Relaxed structures from a DFT study of Zr on Mo's site at the 1/2⟨111⟩ 71° mixed dislocation in Mo (Im-3m)

They can include metastable forms and reference structures, such as a clean host or a free molecule. Learned potentials proposed many of the starting structures, and made any amorphous part.

The defect in the dipole's cell (Mo608Zr), relaxed in PBEsol with the first 420 atoms held:
609
Lattice="37.2058 0 -0.4518 1.2365 31.0146 0.4354 0 0 8.1315" pbc="T T T"
Mo 25.064 1.937 -0.149
Mo 32.927 1.933 -0.083
Mo 28.993 4.07 -0.117
Mo 36.82 4.25 -0.085
Mo 21.181 4.267 -0.144
Mo 25.13 6.333 -0.12
Mo 32.86 6.316 -0.112
Mo 17.371 6.608 -0.111
Mo 28.992 8.49 -0.117
Mo 36.648 8.634 -0.127
Mo 21.357 8.67 -0.1
Mo 32.789 10.741 -0.128
Mo 25.204 10.775 -0.101
Mo 21.506 13.174 -0.055
Mo 13.905 9.036 0.001
Mo 17.725 11.089 -0.047
Mo 14.124 13.567 0.037
Mo 17.855 15.637 0.018
Mo 10.41 11.468 0.111
Mo 10.399 15.875 0.106
Mo 6.924 9.01 0.228
Mo 6.688 13.537 0.182
Mo 2.95 15.581 0.2
Mo 22.271 30.952 0.219
Mo 3.434 6.584 0.337
Mo 3.089 11.046 0.273
Mo 3.693 2.279 0.429
Mo 7.634 4.643 0.438
Mo 38.205 30.953 0.424
Mo 7.77 0.3 0.521
Mo 15.705 0.194 0.643
Mo 11.747 2.535 0.604
Mo 19.779 2.158 0.719
Mo 15.888 4.507 0.737
Mo 11.963 6.821 0.708
Mo 27.685 1.873 0.775
Mo 35.569 2.031 0.842
Mo 31.592 4.093 0.797
Mo 23.794 4.17 0.767
Mo 27.705 6.286 0.785
Mo 35.445 6.386 0.794
Mo 19.969 6.503 0.786
Mo 31.546 8.502 0.784
Mo 23.896 8.584 0.795
Mo 16.336 8.886 0.841
Mo 27.727 10.72 0.792
Mo 35.31 10.815 0.764
Mo 20.198 10.967 0.831
Mo 23.987 13.062 0.827
Mo 16.582 13.432 0.902
Mo 20.321 15.509 0.894
Mo 5.072 28.987 0.946
Mo 9.275 9.206 1.041
Mo 12.848 11.391 0.952
Mo 9.16 13.642 1.036
Mo 12.898 15.846 0.98
Mo 16.654 17.957 0.961
Mo 9.136 18.08 1.014
Mo 20.443 20.052 0.958
Mo 5.331 20.204 1.024
Mo 12.914 20.298 0.997
Mo 16.745 22.435 0.993
Mo 9.094 22.517 1.004
Mo 20.672 24.516 1.003
Mo 5.196 24.632 0.994
Mo 12.935 24.733 1.003
Mo 16.847 26.849 1.021
Mo 9.049 26.926 0.991
Mo 12.955 29.146 1.013
Mo 5.542 11.198 1.137
Mo 5.418 15.718 1.07
Mo 20.862 28.861 1.069
Mo 24.936 30.825 1.146
Mo 6.079 6.699 1.244
Mo 1.978 8.735 1.219
Mo 1.771 13.242 1.159
Mo 2.253 4.361 1.279
Mo 2.436 0.066 1.365
Mo 6.379 2.417 1.367
Mo 10.411 0.344 1.469
Mo 10.405 4.759 1.465
Mo 18.37 0.067 1.57
Mo 22.428 2.039 1.639
Mo 14.434 2.425 1.569
Mo 30.302 1.872 1.702
Mo 26.396 4.1 1.68
Mo 34.199 4.157 1.712
Mo 18.549 4.379 1.656
Mo 30.28 6.28 1.691
Mo 22.553 6.41 1.687
Mo 14.726 6.717 1.691
Mo 26.442 8.519 1.693
Mo 34.1 8.553 1.686
Mo 18.83 8.77 1.719
Mo 30.258 10.707 1.687
Mo 22.694 10.862 1.719
Mo 15.277 11.234 1.798
Mo 19.039 13.299 1.776
Mo 19.135 17.845 1.843
Mo 11.562 9.219 1.891
Mo 11.65 13.653 1.893
Mo 7.902 15.827 1.942
Mo 15.384 15.757 1.855
Mo 11.649 18.09 1.903
Mo 15.437 20.244 1.889
Mo 7.852 20.278 1.916
Mo 19.283 22.349 1.888
Mo 11.648 22.529 1.905
Mo 7.78 24.703 1.9
Mo 15.511 24.686 1.909
Mo 3.821 26.769 1.873
Mo 19.46 26.752 1.932
Mo 11.648 26.949 1.905
Mo 7.714 29.086 1.871
Mo 15.577 29.082 1.937
Mo 7.973 11.368 1.982
Mo 4.231 13.387 2.03
Mo 0.83 6.478 2.149
Mo 4.482 8.855 2.097
Mo 0.609 10.919 2.105
Mo 1.02 2.149 2.216
Mo 4.919 4.491 2.198
Mo 8.834 6.815 2.218
Mo 5.109 0.192 2.293
Mo 9.07 2.532 2.331
Mo 13.05 0.301 2.416
Mo 17.114 2.289 2.507
Mo 13.177 4.653 2.495
Mo 25.064 1.937 2.562
Mo 32.927 1.933 2.628
Mo 28.993 4.07 2.593
Mo 36.82 4.25 2.625
Mo 21.181 4.267 2.567
Mo 25.13 6.333 2.59
Mo 32.86 6.316 2.599
Mo 17.371 6.608 2.6
Mo 28.992 8.49 2.594
Mo 36.648 8.634 2.584
Mo 21.357 8.67 2.61
Mo 32.789 10.741 2.583
Mo 25.204 10.775 2.61
Mo 13.905 9.036 2.712
Mo 17.725 11.089 2.663
Mo 21.506 13.174 2.656
Mo 14.124 13.567 2.748
Mo 17.855 15.637 2.729
Mo 10.41 11.467 2.822
Mo 10.399 15.875 2.816
Mo 6.629 18.014 2.839
Mo 14.158 18.044 2.789
Mo 17.947 20.157 2.78
Mo 10.383 20.311 2.812
Mo 6.541 22.465 2.813
Mo 14.199 22.5 2.805
Mo 18.088 24.609 2.811
Mo 10.36 24.739 2.807
Mo 6.441 26.862 2.786
Mo 14.244 26.919 2.819
Mo 10.339 29.147 2.796
Mo 6.924 9.01 2.939
Mo 6.688 13.537 2.893
Mo 2.95 15.581 2.911
Mo 18.212 28.98 2.86
Mo 22.271 30.952 2.93
Mo 3.434 6.584 3.047
Mo 3.089 11.046 2.983
Mo 3.693 2.279 3.139
Mo 7.634 4.643 3.148
Mo 38.205 30.953 3.135
Mo 7.77 0.3 3.232
Mo 11.747 2.535 3.315
Mo 15.705 0.194 3.353
Mo 19.779 2.158 3.43
Mo 15.888 4.507 3.448
Mo 11.963 6.821 3.419
Mo 27.685 1.873 3.485
Mo 31.592 4.093 3.508
Mo 23.794 4.17 3.477
Mo 27.705 6.286 3.495
Mo 35.445 6.386 3.505
Mo 19.969 6.503 3.497
Mo 31.546 8.502 3.495
Mo 23.896 8.584 3.505
Mo 27.727 10.72 3.502
Mo 35.31 10.815 3.475
Mo 20.198 10.967 3.542
Mo 23.987 13.062 3.537
Mo 35.569 2.031 3.553
Mo 16.336 8.886 3.552
Mo 16.582 13.432 3.612
Mo 20.321 15.509 3.605
Mo 12.848 11.391 3.662
Mo 9.16 13.642 3.746
Mo 12.898 15.846 3.691
Mo 16.654 17.957 3.672
Mo 9.136 18.08 3.725
Mo 20.443 20.052 3.668
Mo 5.331 20.204 3.735
Mo 12.914 20.298 3.707
Mo 16.745 22.435 3.704
Mo 9.094 22.517 3.714
Mo 20.672 24.516 3.713
Mo 5.196 24.632 3.704
Mo 12.935 24.733 3.714
Mo 16.847 26.849 3.732
Mo 9.049 26.926 3.701
Mo 5.072 28.987 3.657
Mo 12.955 29.146 3.724
Mo 9.274 9.205 3.752
Mo 5.542 11.198 3.848
Mo 5.418 15.718 3.78
Mo 20.862 28.861 3.78
Mo 1.978 8.735 3.929
Mo 1.771 13.242 3.869
Mo 24.936 30.825 3.857
Mo 2.253 4.361 3.99
Mo 6.079 6.699 3.954
Mo 2.436 0.066 4.075
Mo 6.379 2.417 4.078
Mo 10.411 0.344 4.179
Mo 10.405 4.759 4.176
Mo 18.37 0.067 4.28
Mo 22.428 2.039 4.349
Mo 14.434 2.425 4.279
Mo 30.302 1.872 4.413
Mo 26.396 4.1 4.39
Mo 34.199 4.157 4.423
Mo 18.549 4.379 4.367
Mo 30.28 6.28 4.402
Mo 22.553 6.41 4.398
Mo 14.726 6.717 4.402
Mo 26.442 8.519 4.404
Mo 34.1 8.553 4.396
Mo 18.83 8.77 4.429
Mo 30.258 10.707 4.397
Mo 22.694 10.862 4.429
Mo 15.277 11.234 4.509
Mo 19.039 13.299 4.487
Mo 11.562 9.219 4.602
Mo 11.65 13.653 4.603
Mo 15.384 15.757 4.565
Mo 19.135 17.845 4.553
Mo 11.649 18.09 4.613
Mo 15.437 20.244 4.6
Mo 7.852 20.278 4.627
Mo 19.283 22.349 4.599
Mo 11.648 22.529 4.616
Mo 7.78 24.703 4.61
Mo 15.511 24.686 4.619
Mo 3.821 26.769 4.584
Mo 19.46 26.752 4.642
Mo 11.648 26.949 4.616
Mo 7.714 29.086 4.581
Mo 15.577 29.082 4.647
Mo 7.973 11.368 4.693
Mo 4.231 13.387 4.741
Mo 7.902 15.827 4.653
Mo 4.482 8.855 4.808
Mo 0.609 10.919 4.816
Mo 1.02 2.149 4.926
Mo 4.919 4.491 4.909
Mo 0.83 6.478 4.86
Mo 8.834 6.815 4.928
Mo 5.109 0.192 5.004
Mo 9.07 2.532 5.041
Mo 13.05 0.301 5.126
Mo 17.114 2.289 5.218
Mo 13.177 4.653 5.205
Mo 25.064 1.937 5.272
Mo 32.927 1.933 5.338
Mo 28.993 4.07 5.304
Mo 36.82 4.25 5.336
Mo 21.181 4.267 5.277
Mo 25.13 6.333 5.301
Mo 32.86 6.316 5.309
Mo 17.371 6.608 5.31
Mo 28.992 8.49 5.304
Mo 36.648 8.634 5.294
Mo 21.357 8.67 5.321
Mo 32.788 10.741 5.293
Mo 25.204 10.775 5.32
Mo 13.905 9.036 5.422
Mo 17.725 11.089 5.374
Mo 21.506 13.174 5.366
Mo 17.855 15.637 5.439
Mo 10.41 11.467 5.532
Mo 14.124 13.567 5.459
Mo 10.399 15.875 5.527
Mo 14.158 18.044 5.5
Mo 17.947 20.157 5.49
Mo 10.383 20.311 5.522
Mo 6.541 22.465 5.524
Mo 14.199 22.5 5.516
Mo 18.088 24.609 5.522
Mo 10.36 24.739 5.518
Mo 6.441 26.862 5.497
Mo 14.244 26.919 5.529
Mo 10.339 29.147 5.507
Mo 6.924 9.01 5.649
Mo 6.688 13.537 5.603
Mo 2.95 15.581 5.621
Mo 6.629 18.014 5.55
Mo 18.212 28.98 5.57
Mo 22.271 30.952 5.64
Mo 3.089 11.046 5.694
Mo 3.693 2.279 5.85
Mo 3.434 6.584 5.758
Mo 38.205 30.953 5.845
Mo 7.77 0.3 5.942
Mo 7.634 4.642 5.859
Mo 11.747 2.535 6.025
Mo 15.705 0.194 6.064
Mo 19.779 2.158 6.14
Mo 11.963 6.821 6.129
Mo 27.685 1.873 6.196
Mo 31.592 4.093 6.218
Mo 23.794 4.17 6.188
Mo 15.888 4.507 6.158
Mo 27.705 6.286 6.206
Mo 35.445 6.386 6.215
Mo 19.969 6.503 6.207
Mo 31.546 8.502 6.205
Mo 23.896 8.584 6.216
Mo 27.727 10.72 6.213
Mo 35.31 10.815 6.185
Mo 23.987 13.062 6.248
Mo 35.569 2.031 6.263
Mo 16.336 8.886 6.262
Mo 20.198 10.967 6.252
Mo 16.582 13.432 6.323
Mo 20.321 15.509 6.315
Mo 12.848 11.39 6.373
Mo 12.898 15.846 6.401
Mo 16.654 17.957 6.382
Mo 9.136 18.08 6.435
Mo 20.443 20.052 6.379
Mo 5.331 20.204 6.445
Mo 12.914 20.298 6.418
Mo 16.745 22.435 6.415
Mo 9.094 22.517 6.425
Mo 20.672 24.516 6.424
Mo 5.196 24.632 6.415
Mo 12.935 24.733 6.424
Mo 16.847 26.849 6.442
Mo 9.049 26.926 6.412
Mo 5.072 28.987 6.367
Mo 12.955 29.146 6.434
Mo 9.274 9.206 6.463
Mo 9.16 13.642 6.457
Mo 5.418 15.718 6.491
Mo 20.862 28.861 6.49
Mo 1.978 8.735 6.64
Mo 5.542 11.198 6.558
Mo 1.771 13.242 6.58
Mo 24.936 30.826 6.567
Mo 2.253 4.361 6.7
Mo 6.079 6.699 6.665
Mo 2.436 0.066 6.786
Mo 6.379 2.417 6.789
Mo 10.411 0.344 6.89
Mo 10.405 4.758 6.887
Mo 18.37 0.067 6.991
Mo 14.434 2.425 6.99
Mo 30.302 1.872 7.124
Mo 22.428 2.039 7.06
Mo 26.396 4.1 7.101
Mo 34.199 4.157 7.134
Mo 18.549 4.379 7.078
Mo 30.28 6.28 7.113
Mo 22.553 6.41 7.109
Mo 14.726 6.717 7.113
Mo 26.442 8.519 7.115
Mo 34.1 8.553 7.107
Mo 18.83 8.77 7.14
Mo 30.258 10.707 7.108
Mo 22.694 10.862 7.14
Mo 15.277 11.234 7.22
Mo 19.039 13.299 7.198
Mo 11.562 9.219 7.313
Mo 11.65 13.653 7.314
Mo 15.384 15.757 7.276
Mo 19.135 17.845 7.264
Mo 11.649 18.09 7.324
Mo 15.437 20.244 7.311
Mo 7.852 20.278 7.338
Mo 19.283 22.349 7.31
Mo 11.648 22.529 7.327
Mo 7.78 24.703 7.321
Mo 15.511 24.686 7.33
Mo 3.821 26.769 7.295
Mo 11.648 26.949 7.327
Mo 7.714 29.086 7.292
Mo 7.973 11.368 7.404
Mo 7.902 15.827 7.364
Mo 19.46 26.752 7.353
Mo 15.577 29.082 7.358
Mo 4.482 8.855 7.519
Mo 0.609 10.919 7.527
Mo 4.231 13.387 7.452
Mo 1.02 2.149 7.637
Mo 4.919 4.491 7.62
Mo 0.83 6.478 7.571
Mo 8.834 6.815 7.639
Mo 5.109 0.192 7.715
Mo 13.05 0.301 7.837
Mo 9.07 2.532 7.752
Mo 17.114 2.289 7.929
Mo 13.177 4.653 7.916
Mo 14.158 18.044 8.211
Mo 17.947 20.157 8.201
Mo 10.383 20.311 8.233
Mo 6.541 22.465 8.235
Mo 14.199 22.5 8.227
Mo 18.088 24.609 8.233
Mo 10.36 24.739 8.229
Mo 6.441 26.862 8.208
Mo 14.244 26.919 8.24
Mo 10.339 29.147 8.218
Mo 6.629 18.014 8.261
Mo 18.212 28.98 8.281
Mo 36.503 13.111 -0.171
Mo 32.738 15.196 -0.156
Mo 28.993 12.925 -0.115
Mo 25.254 15.253 -0.069
Mo 21.598 17.716 0.011
Mo 25.346 19.766 -0.013
Mo 21.802 22.249 0.071
Mo 25.935 24.294 0.106
Mo 22.096 26.638 0.133
Mo 26.211 28.588 0.226
Mo 30.255 26.284 0.343
Mo 30.229 30.68 0.324
Mo 34.275 28.615 0.423
Mo 34.583 24.326 0.543
Mo 35.092 19.823 0.644
Mo 35.219 15.307 0.715
Mo 31.477 17.375 0.749
Zr 31.296 21.939 0.735
Mo 31.506 12.938 0.773
Mo 27.743 15.165 0.807
Mo 27.769 19.598 0.832
Mo 24.051 17.574 0.884
Mo 24.292 22.126 0.943
Mo 1.456 22.282 1.02
Mo 1.191 26.658 0.96
Mo 1.662 17.776 1.081
Mo 28.738 24.206 1.126
Mo 24.763 26.504 1.057
Mo 28.898 28.485 1.193
Mo 32.875 30.726 1.27
Mo 37.214 24.434 1.449
Mo 33.042 26.41 1.365
Mo 36.958 28.745 1.359
Mo 37.547 19.973 1.512
Mo 37.69 15.438 1.587
Mo 33.949 17.485 1.607
Mo 33.744 22.003 1.57
Mo 26.482 12.97 1.709
Mo 34.012 13.006 1.658
Mo 30.242 15.142 1.679
Mo 26.511 17.435 1.747
Mo 30.207 19.537 1.678
Mo 22.783 15.377 1.769
Mo 22.907 19.924 1.833
Mo 26.702 21.963 1.785
Mo 3.996 22.382 1.915
Mo 23.275 24.41 1.9
Mo 4.137 17.908 1.959
Mo 27.478 26.361 2.024
Mo 23.532 28.726 1.993
Mo 27.59 30.717 2.087
Mo 31.582 28.503 2.176
Mo 35.538 30.833 2.207
Mo 31.863 24.261 2.332
Mo 35.74 26.538 2.301
Mo 36.156 22.162 2.394
Mo 36.503 13.113 2.539
Mo 36.406 17.634 2.467
Mo 32.652 19.666 2.509
Mo 28.992 12.925 2.595
Mo 32.739 15.194 2.555
Mo 25.255 15.255 2.641
Mo 28.993 17.36 2.6
Mo 29.025 21.781 2.631
Mo 21.598 17.716 2.721
Mo 25.347 19.768 2.698
Mo 2.419 28.871 2.735
Mo 2.826 20.098 2.845
Mo 21.805 22.25 2.78
Mo 25.933 24.295 2.817
Mo 2.609 24.539 2.799
Mo 22.096 26.638 2.844
Mo 26.214 28.587 2.937
Mo 30.255 26.281 3.049
Mo 30.229 30.68 3.033
Mo 34.278 28.618 3.134
Mo 34.584 24.33 3.255
Mo 35.221 15.303 3.427
Mo 35.093 19.819 3.36
Mo 31.506 12.939 3.485
Mo 27.742 15.162 3.517
Mo 31.48 17.373 3.462
Mo 27.769 19.603 3.545
Mo 31.334 21.842 3.496
Mo 24.052 17.575 3.594
Mo 24.291 22.126 3.653
Mo 1.463 22.281 3.731
Mo 1.19 26.658 3.671
Mo 1.662 17.777 3.792
Mo 28.737 24.208 3.835
Mo 24.763 26.504 3.768
Mo 28.899 28.49 3.905
Mo 32.875 30.727 3.98
Mo 33.041 26.41 4.07
Mo 36.96 28.746 4.069
Mo 37.549 19.973 4.221
Mo 37.217 24.434 4.157
Mo 37.691 15.438 4.297
Mo 33.948 17.488 4.315
Mo 33.714 22.021 4.259
Mo 26.483 12.971 4.419
Mo 34.012 13.004 4.368
Mo 30.242 15.141 4.388
Mo 30.215 19.544 4.383
Mo 22.783 15.377 4.479
Mo 26.511 17.434 4.454
Mo 22.905 19.922 4.542
Mo 26.706 21.96 4.491
Mo 3.993 22.382 4.625
Mo 23.275 24.412 4.61
Mo 4.137 17.908 4.669
Mo 27.483 26.355 4.736
Mo 23.532 28.726 4.704
Mo 27.59 30.717 4.797
Mo 31.582 28.503 4.885
Mo 35.537 30.832 4.918
Mo 31.847 24.245 4.995
Mo 35.739 26.539 5.012
Mo 36.161 22.165 5.104
Mo 36.404 17.634 5.18
Mo 32.659 19.655 5.219
Mo 28.993 12.924 5.307
Mo 36.503 13.112 5.25
Mo 32.74 15.196 5.268
Mo 28.988 17.355 5.311
Mo 29.029 21.773 5.324
Mo 25.254 15.253 5.353
Mo 21.598 17.716 5.432
Mo 25.346 19.767 5.407
Mo 2.419 28.871 5.446
Mo 21.806 22.248 5.491
Mo 25.938 24.294 5.527
Mo 2.609 24.54 5.512
Mo 2.827 20.097 5.557
Mo 22.096 26.639 5.555
Mo 26.212 28.588 5.647
Mo 30.23 30.68 5.745
Mo 30.253 26.287 5.758
Mo 34.282 28.624 5.843
Mo 34.594 24.329 5.961
Mo 35.222 15.302 6.136
Mo 35.096 19.826 6.063
Mo 31.336 21.857 6.123
Mo 31.506 12.939 6.194
Mo 27.742 15.164 6.226
Mo 31.473 17.371 6.165
Mo 27.771 19.593 6.246
Mo 24.052 17.575 6.304
Mo 24.277 22.124 6.359
Mo 1.458 22.281 6.441
Mo 1.19 26.658 6.382
Mo 1.662 17.776 6.502
Mo 24.764 26.503 6.478
Mo 28.773 24.194 6.557
Mo 28.896 28.486 6.616
Mo 32.875 30.728 6.691
Mo 33.041 26.411 6.774
Mo 36.959 28.745 6.782
Mo 37.548 19.973 6.933
Mo 37.217 24.435 6.869
Mo 37.69 15.439 7.009
Mo 33.943 17.495 7.028
Mo 33.706 22.02 6.954
Mo 26.483 12.971 7.13
Mo 34.012 13.005 7.08
Mo 30.242 15.141 7.101
Mo 30.225 19.55 7.09
Mo 22.783 15.377 7.19
Mo 26.509 17.433 7.167
Mo 26.687 21.957 7.19
Mo 22.905 19.922 7.255
Mo 3.994 22.382 7.336
Mo 23.274 24.411 7.322
Mo 4.137 17.907 7.38
Mo 27.482 26.353 7.442
Mo 23.531 28.726 7.415
Mo 27.59 30.717 7.508
Mo 31.896 24.314 7.644
Mo 31.58 28.504 7.597
Mo 35.539 30.835 7.629
Mo 35.737 26.535 7.723
Mo 36.158 22.166 7.814
Mo 36.405 17.634 7.888
Mo 32.664 19.644 7.921
Mo 28.987 17.352 8.02
Mo 28.956 21.74 8.008
Mo 2.609 24.538 8.222
Mo 2.419 28.871 8.156
Mo 2.825 20.099 8.267
